Relaxed point defects in Ge2TeSe (R3m)

Each is one defect in a periodic cell, named by the atoms that it adds and removes. Nearby atoms may have rearranged, and its site needn't be the most stable one. Unless it was free, the lattice is the bulk crystal's, which may come from another functional.

Ge in place of one Se atom (Ge25Se11Te12, charge -2), relaxed in r2SCAN+rVV10:
48
Lattice="-8.0966 2.3373 -7.0542 -2.0241 -8.1805 -7.0542 -10.1207 1.1686 7.0542" pbc="T T T"
Se -10.056 -3.462 -10.688
Ge -10.168 -5.877 -8.572
Ge -6.095 -5.864 -8.558
Ge -12.208 -2.374 -8.576
Ge -8.127 -2.357 -8.559
Te -16.172 -4.66 -7.086
Te -12.132 -4.672 -7.051
Te -10.107 -1.147 -7.068
Te -8.091 -4.672 -7.021
Ge -4.107 -6.999 -4.906
Ge -18.245 -3.53 -4.887
Ge -14.175 -3.503 -4.867
Ge -6.072 -3.512 -4.937
Ge -8.122 -0.06 -4.904
Ge -12.211 -0.037 -4.926
Ge -8.27 -6.955 -4.809
Ge -10.135 -3.679 -4.799
Se -10.063 1.21 -3.652
Se -14.136 -5.779 -3.603
Se -6.02 -5.791 -3.649
Se -16.135 -2.302 -3.625
Se -12.094 -2.298 -3.619
Se -8.043 -2.311 -3.644
Se -3.958 -2.28 -3.642
Se -14.127 1.197 -3.64
Se -6.013 1.21 -3.633
Ge -10.113 -5.837 -3.449
Ge -8.284 -4.79 -1.663
Ge -12.036 -4.806 -1.629
Ge -10.181 -1.189 -1.563
Ge -2.072 -1.21 -1.553
Ge -12.189 2.295 -1.557
Ge -16.241 2.463 -1.6
Ge -14.196 -1.194 -1.521
Ge -6.137 -1.206 -1.51
Te -10.095 -3.49 -0.052
Te -12.118 -6.994 -0.013
Te -14.127 -3.499 -0.034
Te -6.065 -3.501 -0.015
Te -16.16 0.032 -0.028
Te -12.122 0.013 -0.02
Te -8.084 0.017 0.018
Te -4.019 -0.003 -0.018
Ge -8.099 -2.365 2.178
Ge -12.149 -2.347 2.163
Ge -14.179 1.163 2.161
Ge -10.05 1.208 2.295
Se -10.044 -1.156 3.44

Te in place of one Ge atom (Ge45Se23Te24, charge +2), relaxed in r2SCAN+rVV10:
92
Lattice="-12.1449 2.3373 -7.0542 0 -2.3373 -14.1083 -10.1207 -10.5178 0" pbc="T T T"
Ge -20.212 -9.34 -19.046
Ge -14.159 -5.832 -19.008
Ge -12.138 -2.359 -19.024
Se -18.219 -8.192 -17.71
Se -14.173 -8.185 -17.705
Se -16.205 -4.67 -17.681
Se -12.145 -4.689 -17.693
Se -10.09 -1.194 -17.721
Ge -18.16 -10.552 -15.727
Ge -14.144 -10.513 -15.68
Ge -16.198 -7.013 -15.702
Ge -12.142 -7.016 -15.705
Ge -8.087 -7.027 -15.684
Ge -14.205 -3.552 -15.734
Ge -10.065 -3.538 -15.717
Ge -6.046 -3.523 -15.68
Te -12.139 0.008 -15.594
Te -14.195 -5.872 -14.154
Te -16.196 -9.37 -14.148
Te -12.148 -9.351 -14.13
Te -8.097 -9.362 -14.126
Te -20.151 -9.305 -14.057
Te -10.116 -5.867 -14.138
Te -6.069 -5.865 -14.111
Te -18.225 -5.838 -14.142
Te -8.093 -2.357 -14.134
Te -4.054 -2.342 -14.126
Te -12.15 -2.495 -14.04
Ge -12.153 -11.675 -11.994
Ge -14.168 -8.198 -11.994
Ge -10.109 -8.154 -11.972
Ge -6.078 -8.191 -11.966
Ge -16.187 -4.659 -11.991
Ge -8.107 -4.673 -11.958
Ge -4.082 -4.683 -11.964
Ge -14.152 -1.163 -11.955
Ge -6.055 -1.158 -11.984
Ge -18.207 -8.172 -11.911
Ge -12.144 -4.666 -11.909
Ge -10.106 -1.157 -11.946
Se -14.179 -10.517 -10.661
Se -10.129 -10.499 -10.671
Se -16.213 -7.024 -10.665
Se -14.164 -3.518 -10.654
Se -2.04 -3.512 -10.653
Se -20.242 -7.016 -10.63
Se -12.159 -7.039 -10.637
Se -8.112 -7.037 -10.64
Se -10.151 -3.529 -10.645
Se -6.079 -3.505 -10.646
Se -12.155 -0.012 -10.643
Se -8.102 -0.002 -10.643
Ge -12.151 -9.274 -8.661
Ge -8.086 -9.282 -8.668
Ge -4.105 -2.359 -8.683
Ge -16.19 -9.341 -8.643
Ge -18.205 -5.838 -8.629
Ge -14.179 -5.815 -8.616
Ge -10.107 -5.808 -8.612
Ge -6.076 -5.833 -8.632
Ge -16.187 -2.329 -8.612
Ge -12.146 -2.316 -8.611
Ge -8.106 -2.334 -8.609
Ge -10.114 1.178 -8.623
Te -18.213 -8.181 -7.079
Te -14.185 -8.169 -7.092
Te -10.132 -8.185 -7.086
Te -16.203 -4.67 -7.065
Te -12.16 -4.674 -7.066
Te -8.103 -4.679 -7.057
Te -4.06 -4.682 -7.096
Te -14.184 -1.172 -7.062
Te -10.135 -1.171 -7.061
Te -6.089 -1.176 -7.089
Te -2.173 -1.105 -6.992
Ge -10.1 -10.511 -4.891
Ge -16.191 -6.979 -4.92
Ge -12.142 -6.991 -4.912
Ge -8.079 -6.993 -4.914
Ge -10.115 -3.517 -4.911
Ge -6.051 -3.513 -4.918
Ge -8.065 -0.037 -4.914
Ge -4.036 0 -4.839
Se -12.16 -9.369 -3.595
Se -10.118 -5.854 -3.591
Se -6.065 -5.846 -3.612
Se -8.097 -2.35 -3.58
Se -4.045 -2.34 -3.586
Se -6.09 1.161 -3.575
Ge -10.108 -8.182 -1.562
Ge -2.012 -1.16 -1.564
Te -0.004 -0.006 -0.007
